Relaxed structures from a DFT study of Al-Y divacancy in Al3Y (P63/mmc)

They can include metastable forms and reference structures, such as a clean host or a free molecule. Learned potentials proposed many of the starting structures, and made any amorphous part.

A periodic cell (Al71Y23), relaxed in r2SCAN:
94
Lattice="6.2992 -10.9106 0 -6.2992 -10.9106 0 0 0 -13.7064" pbc="T T T"
Y 0 -7.312 -12.652
Al -4.929 -10.135 -12.571
Al 4.929 -10.135 -12.571
Al -1.778 -4.7 -12.558
Al 1.778 -4.7 -12.557
Al 0 -1.579 -12.577
Y 0 -18.2 -12.525
Al -1.781 -15.597 -12.547
Al 1.781 -15.597 -12.547
Y -3.15 -12.755 -12.541
Y 3.15 -12.755 -12.541
Al 0 -12.501 -12.544
Al -1.354 -10.153 -12.543
Al 1.354 -10.153 -12.543
Al -3.124 -7.062 -12.541
Al 3.124 -7.063 -12.541
Al 0 -20.265 -10.277
Al -1.849 -17.192 -10.253
Al 1.849 -17.192 -10.253
Al -3.215 -14.829 -10.255
Al 3.215 -14.829 -10.255
Al -4.917 -11.72 -10.279
Al 4.918 -11.72 -10.279
Y -3.205 -9.13 -10.304
Y 3.206 -9.13 -10.304
Y 0 -3.591 -10.338
Y 0 -14.532 -10.222
Al -1.364 -11.593 -10.242
Al 1.364 -11.593 -10.242
Al -1.571 -6.358 -10.204
Al 1.571 -6.359 -10.204
Y 0 -18.199 -7.997
Al -1.866 -15.627 -7.997
Al 1.866 -15.627 -7.997
Y -3.149 -12.747 -7.997
Y 3.15 -12.747 -7.997
Al 0 -12.395 -7.997
Al -4.931 -10.139 -7.997
Al 4.931 -10.139 -7.997
Al -1.344 -10.007 -7.997
Al 1.345 -10.007 -7.997
Al 0 -7.549 -7.998
Al -3.003 -7.137 -7.997
Al 3.003 -7.137 -7.997
Al -1.624 -4.719 -7.997
Al 1.624 -4.72 -7.997
Al 0 -1.599 -7.997
Y 0 -14.532 -5.773
Al -1.364 -11.593 -5.752
Al 1.364 -11.593 -5.752
Al -1.571 -6.359 -5.79
Al 1.571 -6.359 -5.79
Al 0 -20.265 -5.718
Al -1.849 -17.192 -5.741
Al 1.849 -17.192 -5.741
Al -3.215 -14.829 -5.739
Al 3.215 -14.829 -5.739
Al -4.918 -11.72 -5.715
Al 4.918 -11.72 -5.715
Y -3.206 -9.13 -5.69
Y 3.206 -9.131 -5.69
Y 0 -3.591 -5.657
Y 0 -18.2 -3.47
Y -3.15 -12.755 -3.454
Y 3.15 -12.755 -3.453
Al 0 -12.501 -3.451
Al -1.354 -10.153 -3.451
Al 1.354 -10.153 -3.451
Al -3.124 -7.062 -3.453
Al 3.124 -7.062 -3.453
Al -1.781 -15.597 -3.448
Al 1.781 -15.597 -3.448
Al -4.929 -10.135 -3.423
Al 4.929 -10.135 -3.423
Al -1.778 -4.7 -3.437
Al 1.778 -4.7 -3.437
Al 0 -1.579 -3.418
Y 0 -7.312 -3.342
Al 0 -20.239 -1.144
Al -1.762 -17.181 -1.144
Al 1.762 -17.181 -1.144
Al -3.13 -14.791 -1.144
Al 3.13 -14.791 -1.144
Y 0 -14.569 -1.144
Al -4.913 -11.723 -1.144
Al -1.368 -11.739 -1.144
Al 1.368 -11.739 -1.144
Al 4.913 -11.723 -1.144
Al 0 -9.419 -1.144
Y -3.137 -9.112 -1.144
Y 3.138 -9.112 -1.144
Al -1.811 -6.26 -1.144
Al 1.811 -6.26 -1.144
Y 0 -3.669 -1.144

A periodic cell (Al71Y23), relaxed in r2SCAN:
94
Lattice="6.2992 -10.9106 0 -6.2992 -10.9106 0 0 0 -13.7064" pbc="T T T"
Y -0.001 -18.169 -12.565
Al -1.798 -15.577 -12.565
Al 1.796 -15.577 -12.565
Y -3.133 -12.719 -12.565
Y 3.131 -12.719 -12.565
Al -0.001 -12.433 -12.565
Al -4.944 -10.124 -12.564
Al -1.341 -10.074 -12.564
Al 1.339 -10.074 -12.564
Al 4.942 -10.124 -12.564
Y 0 -7.26 -12.564
Al -3.121 -7.009 -12.564
Al 3.119 -7.009 -12.564
Al -1.777 -4.686 -12.564
Al 1.776 -4.686 -12.564
Al -0.001 -1.569 -12.565
Al -0.001 -20.231 -10.288
Al -1.83 -17.167 -10.264
Al 1.829 -17.167 -10.264
Al -3.188 -14.8 -10.273
Al 3.186 -14.8 -10.273
Y 0 -14.53 -10.289
Al -4.922 -11.709 -10.289
Al 4.92 -11.709 -10.289
Al -1.361 -11.623 -10.257
Al 1.359 -11.623 -10.257
Y -3.183 -9.087 -10.323
Y 3.182 -9.087 -10.323
Y -0.001 -3.614 -10.318
Al -0.001 -9.12 -10.179
Al -1.624 -6.328 -10.193
Al 1.622 -6.328 -10.193
Y 0 -18.178 -7.992
Al -1.812 -15.579 -7.996
Al 1.811 -15.579 -7.996
Y -3.141 -12.728 -8.001
Y 3.139 -12.728 -8.001
Al -0.001 -12.441 -7.98
Al -4.937 -10.137 -8.018
Al 4.935 -10.137 -8.018
Al -1.403 -10.04 -8.001
Al 1.401 -10.04 -8.001
Al -3.028 -7.084 -7.975
Al 3.027 -7.084 -7.975
Al -1.698 -4.683 -8.01
Al 1.697 -4.683 -8.01
Al -0.001 -1.587 -8.007
Al -0.001 -20.261 -5.711
Al -1.788 -17.14 -5.711
Al 1.787 -17.14 -5.711
Al -3.176 -14.764 -5.711
Al 3.175 -14.763 -5.711
Y -0.001 -14.503 -5.711
Al -4.917 -11.724 -5.711
Al 4.915 -11.724 -5.711
Al -1.361 -11.545 -5.711
Al 1.36 -11.545 -5.711
Y -3.305 -9.107 -5.711
Y 3.304 -9.108 -5.711
Y -0.001 -8.577 -5.711
Al -1.775 -6.17 -5.711
Al 1.773 -6.171 -5.711
Y -0.001 -3.577 -5.711
Y 0 -18.178 -3.43
Al -1.812 -15.579 -3.427
Al 1.811 -15.579 -3.427
Y -3.141 -12.728 -3.422
Y 3.139 -12.728 -3.421
Al -0.001 -12.441 -3.443
Al -4.937 -10.137 -3.404
Al 4.935 -10.137 -3.404
Al -1.403 -10.04 -3.421
Al 1.401 -10.04 -3.421
Al -3.027 -7.085 -3.447
Al 3.026 -7.084 -3.447
Al -1.698 -4.683 -3.413
Al 1.697 -4.683 -3.413
Al -0.001 -1.587 -3.415
Al -1.83 -17.167 -1.158
Al 1.829 -17.167 -1.158
Al -1.361 -11.623 -1.166
Al 1.359 -11.623 -1.166
Al -0.001 -9.12 -1.244
Al -1.623 -6.328 -1.23
Al 1.622 -6.328 -1.23
Al -0.001 -20.231 -1.134
Al -3.188 -14.8 -1.149
Al 3.187 -14.8 -1.149
Y 0 -14.53 -1.134
Al -4.922 -11.709 -1.134
Al 4.92 -11.709 -1.134
Y -3.183 -9.087 -1.1
Y 3.182 -9.087 -1.1
Y -0.001 -3.614 -1.104
